Relaxed point defects in KInSe2 (I4/mcm)

Each is one defect in a periodic cell, named by the atoms that it adds and removes. Nearby atoms may have rearranged, and its site needn't be the most stable one. Unless it was free, the lattice is the bulk crystal's, which may come from another functional.

One Se vacancy (In12K12Se23, charge +2), relaxed in r2SCAN:
47
Lattice="8.1403 -8.1403 0 4.0702 -4.0702 10.4334 -4.0702 -12.2105 3.4778" pbc="T T T"
K 8.233 -8.306 1.732
In 4.133 -8.102 1.697
In -0.021 -4.071 1.723
K 3.91 -3.979 1.73
Se 5.574 -6.661 3.386
Se 2.531 -17.823 3.476
Se 1.453 -13.568 3.455
Se -1.356 -10.764 3.5
Se 6.753 -10.849 3.509
Se 2.778 -9.44 3.483
Se 1.361 -5.465 3.465
In 0.052 -12.185 5.194
In 8.208 -12.167 5.214
In 4.13 -8.071 5.235
K 4.072 -12.143 5.25
K 0.097 -8.144 5.25
In 3.406 -16.94 5.701
Se -1.347 -13.561 6.943
Se 6.82 -13.535 6.944
Se 1.465 -10.756 6.909
Se 5.504 -9.482 6.928
Se 5.487 -17.658 6.983
Se 2.677 -14.886 7.024
Se 9.611 -10.719 7.036
Se 2.738 -6.715 6.967
In 0.073 -12.123 8.606
K 4.117 -20.31 8.694
K 0.031 -16.252 8.692
K 8.213 -16.204 8.687
In 8.163 -12.157 8.722
K 4.143 -12.144 8.691
In 4.076 -8.164 8.703
K 7.993 -8.033 8.707
K 4.181 -4.219 8.707
In 4.165 -16.209 8.78
Se 6.753 -18.947 10.398
Se 2.732 -17.625 10.444
Se 1.385 -13.625 10.358
Se 9.562 -13.579 10.401
Se 2.659 -9.55 10.437
Se 5.458 -6.754 10.439
Se 5.532 -14.813 10.474
Se 6.764 -10.79 10.454
In 7.49 -21.01 11.692
K 8.129 -16.195 12.131
K 4.129 -12.229 12.133
In 4.105 -16.227 12.193

One Se vacancy (In12K12Se23, charge -2), relaxed in r2SCAN:
47
Lattice="8.1403 -8.1403 0 4.0702 -4.0702 10.4334 -4.0702 -12.2105 3.4778" pbc="T T T"
In 4.088 -8.157 1.746
In -0.014 -4.06 1.711
Se 1.299 -5.522 3.444
Se 2.804 -17.553 3.488
Se 1.404 -13.565 3.458
Se 6.678 -10.9 3.476
Se -1.347 -10.803 3.481
Se 2.663 -9.555 3.473
Se 5.44 -6.774 3.519
In 4.369 -15.782 5.071
K 4.048 -20.118 5.199
K 0.209 -16.309 5.208
In 8.083 -12.264 5.217
In -0.005 -12.225 5.233
In 4.035 -8.163 5.231
K 4.036 -4.091 5.218
K 3.984 -12.239 5.278
K -0.073 -8.189 5.252
Se 6.668 -13.652 6.946
Se -1.443 -13.621 6.906
Se 9.483 -10.866 6.916
Se 5.45 -9.557 6.933
Se 5.441 -17.688 6.973
Se 1.367 -10.834 6.966
Se 2.652 -6.774 6.975
Se 2.546 -14.897 7.096
In 4.014 -16.328 8.631
K 4.125 -20.304 8.699
K 8.027 -16.414 8.693
K 3.953 -12.315 8.694
In 8.081 -12.252 8.687
In 4.087 -8.152 8.698
In -0.045 -12.275 8.752
Se 1.382 -13.727 10.304
Se 6.752 -18.995 10.429
Se 5.456 -14.914 10.407
Se 9.513 -13.622 10.426
Se 2.679 -9.559 10.418
Se 5.468 -6.743 10.443
Se 2.665 -17.722 10.472
Se 6.742 -10.841 10.474
K 8.102 -16.353 12.123
In 4.06 -16.284 12.139
K 4.067 -12.284 12.098
K 4.31 -20.401 12.189
K -0.047 -16.074 12.185
In 8.657 -20.058 12.34

One Se vacancy (In12K12Se23, charge +1, atomic moments summing to 0.7 μB), relaxed in r2SCAN:
47
Lattice="8.1403 -8.1403 0 4.0702 -4.0702 10.4334 -4.0702 -12.2105 3.4778" pbc="T T T"
K 8.212 -8.273 1.736
In 4.13 -8.099 1.717
In -0.024 -4.077 1.714
K 3.962 -4.003 1.734
Se 1.343 -5.504 3.429
Se 2.589 -17.763 3.482
Se 1.456 -13.578 3.452
Se 6.718 -10.876 3.48
Se -1.366 -10.763 3.509
Se 2.744 -9.469 3.465
Se 5.542 -6.689 3.458
In 0.059 -12.185 5.184
In 8.19 -12.197 5.201
In 4.1 -8.094 5.242
K 4.076 -12.17 5.257
K 0.075 -8.149 5.264
In 3.422 -16.982 5.773
Se -1.337 -13.564 6.92
Se 1.487 -10.751 6.867
Se 5.494 -9.501 6.949
Se 6.799 -13.562 6.971
Se 9.595 -10.74 6.966
Se 2.72 -6.714 6.994
Se 5.541 -17.666 7.104
Se 2.703 -14.854 7.076
In 0.094 -12.108 8.578
K 4.107 -20.316 8.694
K 0.047 -16.241 8.697
K 8.213 -16.191 8.692
K 4.141 -12.157 8.695
In 8.179 -12.146 8.705
In 4.079 -8.159 8.704
K 8.034 -8.045 8.705
In 4.18 -16.186 8.806
Se 6.748 -18.89 10.275
Se 1.418 -13.587 10.308
Se 9.562 -13.568 10.407
Se 6.773 -10.792 10.449
Se 2.657 -9.551 10.427
Se 5.464 -6.751 10.441
Se 2.731 -17.612 10.471
Se 5.539 -14.792 10.513
In 7.428 -21.01 11.611
K 8.117 -16.216 12.116
K 4.107 -12.232 12.126
K 0.094 -16.371 12.189
In 4.108 -16.217 12.206

One In vacancy (In11K12Se24, charge -3), relaxed in r2SCAN:
47
Lattice="8.1403 -8.1403 0 4.0702 -4.0702 10.4334 -4.0702 -12.2105 3.4778" pbc="T T T"
In -0.019 -4.071 1.73
In 4.076 -8.163 1.758
Se 5.623 -14.735 3.255
Se 1.38 -13.586 3.415
Se 1.409 -5.449 3.438
Se -1.35 -10.856 3.453
Se 6.765 -10.805 3.481
Se 2.653 -9.562 3.472
Se 5.434 -6.781 3.525
K 4.082 -19.935 5.216
K 0.426 -16.277 5.222
K 4.087 -12.672 5.23
In 0.024 -12.227 5.217
In 8.13 -12.247 5.192
In 4.011 -8.182 5.223
K -0.445 -8.135 5.223
Se -1.38 -13.604 6.948
Se 1.401 -10.819 6.945
Se 9.537 -10.818 6.859
Se 5.454 -9.55 6.918
Se 6.795 -13.563 7.038
Se 2.674 -6.754 6.962
Se 5.597 -17.81 7.158
Se 2.552 -14.763 7.189
In 4.083 -16.288 8.482
K 4.14 -20.304 8.706
K 8.097 -16.348 8.712
K 0.052 -16.207 8.71
K 4 -12.257 8.719
In 8.23 -12.104 8.717
In 4.122 -8.115 8.676
In -0.016 -12.188 8.751
Se 2.673 -17.685 10.397
Se 5.472 -14.884 10.397
Se 9.539 -13.596 10.434
Se 2.715 -9.502 10.361
Se 5.481 -6.733 10.449
Se 6.774 -18.983 10.543
Se 1.346 -13.554 10.514
Se 6.757 -10.822 10.477
In 4.073 -16.282 12.072
K 4.087 -20.343 12.164
K 0.023 -16.252 12.161
K 8.157 -16.307 12.172
K 4.035 -12.209 12.166
In 8.132 -20.356 12.412
Se 6.574 -21.924 13.685

One In vacancy (In11K12Se24, charge -2, atomic moments summing to 0.6 μB), relaxed in r2SCAN:
47
Lattice="8.1403 -8.1403 0 4.0702 -4.0702 10.4334 -4.0702 -12.2105 3.4778" pbc="T T T"
In -0.02 -4.071 1.727
In 4.072 -8.162 1.761
Se 5.588 -14.763 3.244
Se 1.397 -13.605 3.425
Se 1.397 -5.461 3.436
Se -1.373 -10.831 3.48
Se 6.751 -10.822 3.482
Se 2.649 -9.561 3.471
Se 5.444 -6.779 3.525
K 4.065 -20.002 5.208
K 0.369 -16.299 5.211
K 4.101 -12.617 5.226
In 8.13 -12.251 5.194
In 0.026 -12.232 5.192
In 4.013 -8.185 5.219
K 8.137 -8.165 5.222
K -0.356 -8.122 5.218
Se -1.381 -13.605 6.917
Se 1.401 -10.821 6.916
Se 9.535 -10.821 6.858
Se 5.451 -9.548 6.921
Se 6.791 -13.577 7.035
Se 2.68 -6.752 6.958
Se 2.593 -14.81 7.205
Se 5.566 -17.766 7.265
K 0.005 -16.265 8.697
In 4.058 -16.256 8.664
K 8.173 -16.269 8.714
In 0.016 -12.221 8.686
K 4.057 -12.213 8.71
In 8.224 -12.109 8.713
In 4.122 -8.11 8.682
Se 6.765 -18.971 10.39
Se 1.357 -13.562 10.447
Se 9.549 -13.58 10.437
Se 2.711 -9.505 10.361
Se 2.668 -17.684 10.459
Se 5.478 -14.873 10.465
Se 6.766 -10.815 10.475
Se 5.48 -6.725 10.452
In 4.068 -16.275 12.141
K 4.077 -20.344 12.156
K 0.008 -16.256 12.154
K 8.161 -16.299 12.166
K 4.041 -12.192 12.158
In 8.133 -20.358 12.36
Se 6.595 -21.886 13.665

One interstitial Se atom (In12K12Se25, charge -2), loosely relaxed in r2SCAN:
49
Lattice="8.1403 -8.1403 0 4.0702 -4.0702 10.4334 -4.0702 -12.2105 3.4778" pbc="T T T"
In 4.114 -8.224 1.662
K 4.254 -4.355 1.677
In 0.055 -4.041 1.731
K 8.168 -8.258 1.777
Se 2.662 -9.629 3.252
Se -1.362 -10.834 3.441
Se 1.252 -5.736 3.409
Se 2.215 -2.837 3.409
Se 5.423 -14.949 3.482
Se 6.653 -10.922 3.494
Se 5.435 -6.915 3.52
Se 2.712 -17.826 3.589
Se 1.319 -13.654 3.562
In 8.278 -12.185 5.148
In 4.061 -16.292 5.234
K 4.131 -12.31 5.153
In 0.21 -11.973 5.213
In 3.884 -8.373 5.18
K -0.082 -8.137 5.156
K 8.098 -8.163 5.323
Se 1.814 -10.449 6.475
Se 6.776 -13.615 6.894
Se 5.459 -9.578 6.916
Se 2.68 -6.762 6.896
Se 5.471 -17.635 6.965
Se 2.661 -14.922 6.999
Se 9.548 -10.843 7.032
Se -1.374 -12.727 7.165
K 8.145 -16.269 8.631
K 4.052 -12.229 8.634
In 4.007 -8.204 8.626
In 4.086 -16.297 8.721
In 8.12 -12.253 8.66
K 4.085 -4.109 8.737
K 0.172 -16.388 8.839
K 8.062 -8.214 8.756
In 0.537 -11.553 9.02
Se 9.558 -13.668 10.333
Se 5.429 -6.791 10.273
Se 2.714 -17.726 10.443
Se 5.486 -14.921 10.436
Se 6.732 -10.891 10.408
Se 2.65 -9.565 10.435
Se 1.404 -13.75 10.63
Se 6.512 -18.944 10.844
K 3.981 -12.303 12.109
In 8.057 -20.473 12.198
K 8.124 -16.399 12.157
In 4.094 -16.338 12.192

One interstitial Se atom (In12K12Se25, charge -1, atomic moments summing to 0.6 μB), loosely relaxed in r2SCAN:
49
Lattice="8.1403 -8.1403 0 4.0702 -4.0702 10.4334 -4.0702 -12.2105 3.4778" pbc="T T T"
K 4.239 -4.331 1.647
In 4.057 -8.252 1.717
K 8.125 -8.257 1.74
In -0.002 -4.085 1.73
Se -1.382 -10.822 3.397
Se 2.64 -9.621 3.424
Se 1.249 -5.711 3.416
Se 2.728 -17.777 3.535
Se 5.455 -14.923 3.495
Se 1.352 -13.645 3.506
Se 6.653 -10.921 3.496
Se 5.459 -6.877 3.479
Se 2.225 -2.865 3.46
In 0.173 -11.999 5.143
In 4.068 -16.28 5.231
K 4.121 -12.288 5.193
In 8.269 -12.172 5.173
In 3.991 -8.255 5.192
K -0.057 -8.134 5.192
K 8.072 -8.179 5.286
Se 1.662 -10.585 6.693
Se 5.47 -17.644 6.949
Se 6.781 -13.608 6.914
Se 5.45 -9.577 6.916
Se 2.675 -6.776 6.916
Se 2.662 -14.917 6.991
Se -1.416 -12.738 7.106
Se 9.547 -10.837 7.06
In 4.005 -8.221 8.645
In 4.1 -16.289 8.703
K 8.13 -16.236 8.665
K 4.12 -12.246 8.657
In 8.12 -12.246 8.692
K 8.103 -8.205 8.719
K 4.068 -4.129 8.717
K 0.198 -16.446 8.826
In 0.438 -11.705 8.927
Se 5.415 -6.829 10.318
Se 2.74 -17.733 10.434
Se 5.494 -14.906 10.429
Se 9.527 -13.67 10.388
Se 2.614 -9.608 10.394
Se 1.413 -13.668 10.516
Se 6.723 -10.899 10.45
Se 6.672 -18.928 10.685
K 4.011 -12.288 12.122
In 8.129 -20.428 12.211
K 8.138 -16.356 12.178
In 4.1 -16.318 12.161

One interstitial K atom (In12K13Se24, charge +1), relaxed in r2SCAN:
49
Lattice="8.1403 -8.1403 0 4.0702 -4.0702 10.4334 -4.0702 -12.2105 3.4778" pbc="T T T"
K 4.085 -12.188 1.735
K 7.121 -7.229 1.672
In -0.02 -4.312 1.72
K 4.079 -4.132 1.745
K -0.019 -8.266 1.784
In 3.83 -8.228 1.825
Se 2.61 -17.286 3.281
Se 1.483 -13.639 3.411
Se 6.872 -10.849 3.434
Se 5.592 -14.796 3.468
Se 2.529 -9.692 3.531
Se 1.391 -5.551 3.505
Se -1.375 -10.998 3.611
Se 5.065 -6.743 3.669
In 4.09 -16.098 5.149
In 8.183 -12.264 5.239
K 4.192 -12.231 5.21
K -3.069 -13.169 5.343
In 0.295 -12.257 5.254
In 3.827 -8.288 5.322
K -0.072 -8.18 5.256
K 8.114 -8.159 5.263
K 4.081 -4.131 5.342
Se 5.342 -17.751 6.815
Se 5.425 -9.627 6.883
Se 2.733 -14.883 6.991
Se 6.763 -13.64 6.972
Se 9.537 -10.845 6.986
Se 1.55 -10.748 6.959
Se -0.881 -13.758 7.122
Se 2.591 -6.831 7.099
K 8.116 -8.158 8.618
In 4.092 -16.342 8.679
K 8.106 -16.268 8.712
K 4.143 -12.305 8.712
In 8.119 -12.218 8.721
In 3.974 -8.385 8.663
K 4.094 -4.123 8.707
In 0.244 -12.12 8.759
Se 6.824 -18.903 10.338
Se 5.519 -7.133 10.309
Se 2.691 -17.709 10.433
Se 5.475 -14.943 10.429
Se 1.493 -13.594 10.513
Se 9.49 -13.553 10.53
Se 6.69 -10.871 10.464
Se 2.588 -9.69 10.45
In 8.285 -20.162 12.089
In 4.085 -16.327 12.178

One interstitial In atom (In13K12Se24, charge +3), loosely relaxed in r2SCAN:
49
Lattice="8.1403 -8.1403 0 4.0702 -4.0702 10.4334 -4.0702 -12.2105 3.4778" pbc="T T T"
In 4.089 -8.1 1.782
In -1.082 -5.109 2.252
In 1.121 -2.904 2.268
Se 5.478 -14.892 3.434
Se 1.411 -13.578 3.413
Se 6.844 -10.847 3.417
Se 1.338 -5.343 3.37
Se 2.737 -17.58 3.458
Se -1.391 -10.794 3.459
Se 2.702 -9.474 3.542
Se 5.475 -6.697 3.516
K 3.998 -20.043 5.139
K 0.276 -16.307 5.14
In 0.077 -12.141 5.105
K 0.014 -8.164 5.248
In 4.001 -16.289 5.326
K 4.023 -12.157 5.253
In 4.078 -8.067 5.279
In 8.188 -12.176 5.403
Se 5.488 -17.622 6.943
Se -1.297 -13.54 6.91
Se 1.394 -10.772 6.898
Se 2.698 -14.823 6.989
Se 6.741 -13.562 6.976
Se 9.568 -10.736 6.997
Se 5.451 -9.481 6.993
Se 2.68 -6.706 7.022
K 4.076 -20.241 8.73
In 4.056 -16.281 8.706
K 0.079 -16.246 8.726
K 8.108 -16.143 8.68
K 4.161 -12.184 8.69
K 8.133 -8.133 8.668
In 8.135 -12.143 8.761
In 0.143 -11.993 8.768
In 4.074 -8.098 8.755
Se 2.534 -9.622 10.259
Se 5.599 -6.568 10.26
Se 6.745 -18.908 10.442
Se 2.646 -17.672 10.409
Se 5.438 -14.879 10.397
Se 1.399 -13.568 10.383
Se 9.544 -13.54 10.454
Se 6.756 -10.764 10.502
In 8.137 -20.346 12.097
In 4.024 -16.288 12.132
K -0.02 -16.24 12.14
K 7.86 -16.114 12.109
K 4.182 -12.478 12.115

One interstitial In atom (In13K12Se24, charge +1), relaxed in r2SCAN:
49
Lattice="8.1403 -8.1403 0 4.0702 -4.0702 10.4334 -4.0702 -12.2105 3.4778" pbc="T T T"
K 5.053 -5.194 1.733
K 3.953 -12.236 1.789
K 0.062 -8.123 1.755
K 8.012 -8.074 1.754
In -0.241 -4.08 1.838
In 4.012 -8.425 1.888
Se 3.079 -17.725 3.242
Se 5.576 -14.765 3.431
Se -1.437 -10.674 3.405
Se 1.361 -5.355 3.479
Se 1.217 -13.508 3.551
Se 6.659 -10.828 3.632
Se 2.526 -9.697 3.603
Se 5.482 -7.206 3.763
In 4.265 -16.252 5.122
K 4.058 -4.143 5.118
In -0.008 -11.837 5.193
K -0.002 -7.99 5.242
In -0.937 -15.135 5.298
K 4.049 -12.313 5.281
In 8.109 -12.208 5.314
In 3.916 -8.402 5.411
K 8.101 -8.179 5.426
Se 5.512 -17.64 6.926
Se 2.69 -15.014 6.86
Se 6.721 -13.615 7.036
Se -1.6 -13.101 6.972
Se 9.518 -10.831 7.04
Se 1.462 -10.678 6.98
Se 2.63 -6.796 7.017
Se 5.412 -9.628 7.159
In 4.094 -16.292 8.666
K 8.087 -16.235 8.735
K 4.1 -12.264 8.728
In 0.053 -12.024 8.71
In 8.124 -12.228 8.779
In 3.925 -8.229 8.765
Se 1.443 -13.573 10.244
Se 2.684 -17.664 10.425
Se 5.451 -14.867 10.418
Se 6.773 -18.907 10.501
Se 9.5 -13.671 10.48
Se 2.576 -9.601 10.511
Se 5.092 -6.601 10.481
Se 6.809 -10.901 10.625
In 8.387 -20.243 12.049
K 0.021 -16.288 12.049
In 4.012 -16.2 12.143
K 4.031 -20.309 12.352

One interstitial In atom (In13K12Se24, charge +2, atomic moments summing to 0.7 μB), loosely relaxed in r2SCAN:
49
Lattice="8.1403 -8.1403 0 4.0702 -4.0702 10.4334 -4.0702 -12.2105 3.4778" pbc="T T T"
In 4.096 -8.096 1.782
In -1.097 -5.104 2.144
In 1.087 -2.923 2.316
Se 1.401 -13.584 3.392
Se 2.675 -17.636 3.454
Se 5.435 -14.907 3.522
Se -1.401 -10.796 3.451
Se 6.907 -10.685 3.535
Se 2.707 -9.474 3.536
Se 5.491 -6.685 3.496
Se 1.456 -5.287 3.475
In 0.057 -12.163 5.101
K 3.999 -20.066 5.156
K 0.244 -16.303 5.161
K 4.057 -12.181 5.226
K 0.001 -8.137 5.229
In 3.989 -16.309 5.305
In 4.1 -8.055 5.256
In 8.206 -12.142 5.393
Se 1.398 -10.779 6.847
Se -1.278 -13.543 6.924
Se 5.475 -17.646 6.958
Se 2.681 -14.839 6.998
Se 6.757 -13.548 6.975
Se 9.581 -10.733 7.045
Se 5.478 -9.462 6.963
Se 2.693 -6.694 6.985
K 4.118 -20.243 8.741
In 4.051 -16.288 8.697
K 0.074 -16.223 8.738
K 8.098 -16.143 8.651
K 4.166 -12.2 8.657
In 4.04 -8.132 8.725
K 8.118 -8.13 8.681
K 4.046 -4.048 8.674
In 8.14 -12.144 8.767
In 0.205 -11.945 8.791
Se 2.462 -9.705 10.04
Se 5.554 -6.609 10.284
Se 2.642 -17.675 10.408
Se 5.43 -14.879 10.396
Se 1.401 -13.556 10.42
Se 6.761 -18.91 10.465
Se 9.531 -13.565 10.462
Se 6.744 -10.775 10.509
In 4.014 -16.285 12.125
K 7.883 -16.119 12.104
K 4.179 -12.436 12.119
In 8.126 -20.352 12.158

Se in place of one K atom (In12K11Se25, charge +1), relaxed in r2SCAN:
48
Lattice="8.1403 -8.1403 0 4.0702 -4.0702 10.4334 -4.0702 -12.2105 3.4778" pbc="T T T"
In 4.179 -8.197 1.765
K 4.043 -4.199 1.761
In -0.024 -4.035 1.756
Se 5.441 -14.907 3.326
Se -1.241 -10.677 3.257
Se 2.595 -17.653 3.352
Se 1.414 -13.608 3.378
Se 6.757 -10.836 3.532
Se 2.698 -9.56 3.478
Se 5.48 -6.768 3.534
Se 1.417 -5.413 3.472
In 3.906 -16.169 4.98
In 0.179 -11.978 4.957
K 0.106 -8.033 5.112
In 8.118 -12.263 5.245
K 4.139 -12.237 5.172
In 4.052 -8.181 5.25
K 3.992 -4.212 5.436
K 7.899 -8.371 5.534
Se 4.707 -19.868 6.184
Se -1.585 -13.181 6.644
Se 5.458 -17.648 6.683
Se 2.632 -14.954 6.9
Se 6.719 -13.718 6.941
Se 1.426 -10.76 6.88
Se 9.511 -10.904 7.005
Se 5.367 -9.649 6.987
Se 2.706 -6.799 7.029
In 3.938 -16.376 8.646
In -0.035 -12.017 8.62
K 8.243 -16.266 8.7
K 4.051 -12.258 8.669
In 8.118 -12.324 8.714
In 4.083 -8.205 8.75
K 8.069 -8.22 8.768
K 4.107 -4.122 9.26
Se 5.472 -14.971 10.218
Se 1.259 -13.601 10.209
Se 6.66 -18.918 10.36
Se 2.642 -17.735 10.423
Se 9.517 -13.696 10.431
Se 5.525 -6.841 10.448
Se 6.791 -10.911 10.476
Se 2.668 -9.574 10.479
In 8.085 -20.377 12.03
In 4.126 -16.288 12.033
K 8.147 -16.269 12.146
K 4.168 -12.172 12.097

Se in place of one K atom (In12K11Se25, charge +3), loosely relaxed in r2SCAN:
48
Lattice="8.1403 -8.1403 0 4.0702 -4.0702 10.4334 -4.0702 -12.2105 3.4778" pbc="T T T"
K 4.103 -12.188 1.734
In 4.145 -8.201 1.743
K 3.908 -4.161 1.746
In -0.053 -3.952 1.724
Se 5.535 -14.83 3.364
Se 1.339 -5.405 3.432
Se 1.43 -13.73 3.49
Se 6.682 -10.832 3.506
Se 2.63 -9.57 3.453
Se 5.42 -6.728 3.494
Se -1.305 -10.764 3.633
Se 3.168 -17.946 3.771
Se 4.991 -19.303 5.099
K 7.97 -8.265 5.074
In 4.147 -15.854 5.22
In 8.042 -12.261 5.205
K 4.136 -12.058 5.212
In 4.02 -8.145 5.207
K 0.173 -8.006 5.202
In 0.289 -12.254 5.278
K 3.829 -4.162 5.255
Se 5.51 -17.578 6.784
Se -1.611 -13.287 6.759
Se 2.541 -14.845 6.939
Se 6.637 -13.733 6.941
Se 5.418 -9.556 6.919
Se 9.446 -10.904 6.962
Se 2.657 -6.8 6.995
Se 1.416 -10.811 7.051
K 8.017 -8.378 8.616
In 8.083 -12.336 8.688
In -0.128 -12.17 8.706
K 4.082 -12.151 8.706
In 4.076 -8.192 8.706
K 8.224 -16.294 8.754
In 3.7 -16.196 8.786
K 3.922 -4.264 8.756
Se 1.328 -13.709 10.282
Se 2.543 -17.825 10.41
Se 5.359 -15.021 10.416
Se 9.493 -13.683 10.407
Se 6.793 -10.883 10.445
Se 5.48 -6.735 10.397
Se 2.677 -9.546 10.461
Se 6.674 -19.094 10.607
In 4.195 -16.7 12.026
In 8.329 -20.441 12.12
K 4.199 -12.104 12.113

Se in place of one K atom (In12K11Se25, charge -1), relaxed in r2SCAN:
48
Lattice="8.1403 -8.1403 0 4.0702 -4.0702 10.4334 -4.0702 -12.2105 3.4778" pbc="T T T"
Se 6.2 -8.921 1.283
K 4.172 -11.988 1.681
K 0.006 -8.105 1.749
In 0.036 -4.023 1.787
In 4.018 -7.805 1.998
Se 2.61 -17.533 3.429
Se 1.431 -13.535 3.437
Se 1.461 -5.483 3.448
Se 5.473 -14.84 3.482
Se -1.286 -10.729 3.52
Se 2.675 -9.486 3.493
Se 6.774 -10.977 3.64
Se 5.385 -6.468 3.768
K 8.143 -8.16 4.71
In 4.053 -16.264 5.192
K 0.054 -16.181 5.236
In 0.011 -12.213 5.216
K 4.071 -12.238 5.209
K 0.044 -8.128 5.215
In 8.198 -12.334 5.272
In 4.09 -8.166 5.274
Se 5.454 -17.64 6.897
Se -1.32 -13.646 6.949
Se 9.518 -10.787 6.93
Se 2.708 -14.87 6.984
Se 6.742 -13.663 6.986
Se 1.433 -10.842 6.962
Se 5.499 -9.57 6.966
Se 2.69 -6.846 6.977
K 8.042 -16.51 8.616
In 8.098 -12.151 8.631
In 4.101 -16.287 8.69
In 0.028 -12.246 8.689
K 4.067 -12.22 8.698
In 4.112 -8.174 8.724
K -0.03 -16.231 8.926
Se 9.621 -13.952 9.691
Se 6.756 -18.952 10.382
Se 5.505 -14.844 10.397
Se 5.518 -6.793 10.441
Se 2.71 -17.604 10.481
Se 1.404 -13.559 10.478
Se 6.821 -10.819 10.455
Se 2.717 -9.534 10.487
K 4.095 -20.285 12.031
In 8.134 -20.26 12.171
In 4.112 -16.183 12.171
K 0.084 -16.169 12.675

Se in place of one K atom (In12K11Se25, charge -3), relaxed in r2SCAN:
48
Lattice="8.1403 -8.1403 0 4.0702 -4.0702 10.4334 -4.0702 -12.2105 3.4778" pbc="T T T"
Se 7.573 -7.592 1.74
K 4.079 -4.08 1.735
K 0.228 -8.095 1.775
In 4.904 -7.994 1.799
In -0.027 -4.002 1.774
Se 2.982 -9.484 3.298
Se 1.361 -13.577 3.392
Se 6.615 -10.942 3.529
Se -1.268 -10.705 3.476
Se 1.366 -5.408 3.496
Se 5.435 -15.186 3.627
Se 5.201 -6.381 3.978
K 8.105 -8.107 4.791
In 3.917 -17.123 5.148
K 4.039 -12.493 5.168
In -0.023 -12.225 5.168
In 8.054 -12.25 5.249
K 0.001 -8.124 5.236
In 3.925 -8.137 5.274
Se 2.744 -15.212 6.764
Se -1.31 -13.641 6.94
Se 1.494 -10.872 6.859
Se 9.43 -10.816 6.922
Se 6.688 -13.62 7.003
Se 5.373 -9.577 6.957
Se 5.741 -17.624 7.104
Se 2.571 -6.829 7.094
K 7.974 -8.073 8.463
In 4.142 -16.316 8.639
In 0.035 -12.164 8.619
K 8.184 -16.342 8.691
In 8.16 -12.265 8.743
K 4.104 -12.216 8.69
In 4.047 -8.198 8.745
K -0.069 -16.102 8.923
K 4.031 -4.043 9.118
Se 9.468 -13.885 10.244
Se 6.809 -18.871 10.314
Se 5.473 -14.822 10.372
Se 1.445 -13.502 10.369
Se 5.487 -6.82 10.429
Se 2.673 -17.565 10.462
Se 2.721 -9.617 10.514
Se 7.061 -10.865 10.624
In 8.163 -20.229 12.094
K 8.118 -16.261 12.137
In 4.089 -16.171 12.13
Se 6.413 -21.498 13.407

Se in place of one K atom (In12K11Se25, charge +2, atomic moments summing to 0.6 μB), relaxed in r2SCAN:
48
Lattice="8.1403 -8.1403 0 4.0702 -4.0702 10.4334 -4.0702 -12.2105 3.4778" pbc="T T T"
In 4.052 -8.177 1.729
K 0.074 -8.023 1.726
K 3.964 -4.109 1.713
In -0.071 -3.977 1.72
K 4.032 -12.222 1.775
Se 1.318 -5.403 3.446
Se 5.538 -14.862 3.514
Se 1.343 -13.677 3.48
Se 6.649 -10.845 3.483
Se 2.59 -9.548 3.452
Se 5.333 -6.707 3.464
Se 3.155 -17.907 3.737
Se -1.298 -10.811 3.698
Se 4.655 -19.662 4.319
K 4.021 -12.151 5.235
In 8.059 -12.201 5.204
In 3.988 -8.145 5.176
K 4.005 -4.11 5.164
K 0.062 -8.08 5.297
In 4.291 -16.089 5.425
In 0.152 -12.401 5.411
Se 6.667 -13.604 6.946
Se 9.473 -10.826 6.92
Se 5.396 -9.541 6.881
Se 2.656 -14.869 7.004
Se -1.379 -13.684 7.023
Se 2.599 -6.85 6.971
Se 5.591 -17.505 7.139
Se 1.385 -10.857 7.074
K 4.033 -20.302 8.119
K 8.01 -8.198 8.443
K 3.869 -4.308 8.445
K 4.061 -12.206 8.724
In 8.093 -12.222 8.657
In 4.035 -8.227 8.685
K 8.143 -16.276 8.806
In 4.042 -16.211 8.794
In -0.025 -12.286 8.79
Se 2.613 -17.713 10.408
Se 9.48 -13.586 10.392
Se 6.774 -10.8 10.417
Se 5.44 -6.775 10.373
Se 1.454 -13.706 10.451
Se 2.647 -9.545 10.464
Se 6.757 -19.101 10.614
Se 5.396 -14.873 10.592
In 8.379 -20.376 12.181
In 4.016 -16.432 12.158

Se in place of one K atom (In12K11Se25, charge -2, atomic moments summing to 0.7 μB), loosely relaxed in r2SCAN:
48
Lattice="8.1403 -8.1403 0 4.0702 -4.0702 10.4334 -4.0702 -12.2105 3.4778" pbc="T T T"
In 4.347 -8.406 1.545
K 0.157 -8.141 1.71
In 0.041 -4.098 1.74
K 4.211 -4.272 1.819
Se 6.638 -7.526 2.045
Se 2.707 -17.455 3.211
Se 5.548 -14.839 3.437
Se 1.459 -13.57 3.439
Se 2.861 -9.472 3.42
Se 6.731 -10.926 3.453
Se -1.25 -10.712 3.544
Se 1.445 -5.474 3.48
Se 5.473 -6.235 4.216
K 8.165 -8.203 4.772
In 4.085 -16.302 5.111
In 8.087 -12.286 5.174
In 0.044 -12.246 5.196
K 4.084 -12.208 5.154
K 0.068 -8.122 5.176
In 4.085 -8.06 5.267
Se 5.464 -17.63 6.881
Se 2.735 -14.906 6.907
Se -1.27 -13.686 6.924
Se 6.66 -13.688 6.856
Se 1.476 -10.823 6.888
Se 9.403 -10.831 6.922
Se 5.462 -9.581 6.933
Se 2.615 -6.861 7.074
K 8.046 -16.437 8.55
In 8.079 -12.343 8.595
In 0.084 -12.227 8.609
K 4.122 -12.244 8.647
In 4.026 -16.353 8.676
In 4.103 -8.23 8.713
K -0.12 -16.114 9.104
K 4.065 -4.129 9.563
Se 9.384 -14.007 10.07
Se 6.778 -18.93 10.255
Se 5.493 -14.886 10.354
Se 1.498 -13.512 10.38
Se 6.881 -10.944 10.445
Se 5.589 -6.917 10.429
Se 2.735 -9.628 10.463
Se 2.69 -17.571 10.583
K 4.085 -20.327 12.028
In 8.235 -20.185 12.037
K 8.15 -16.336 12.084
In 4.133 -16.178 12.192
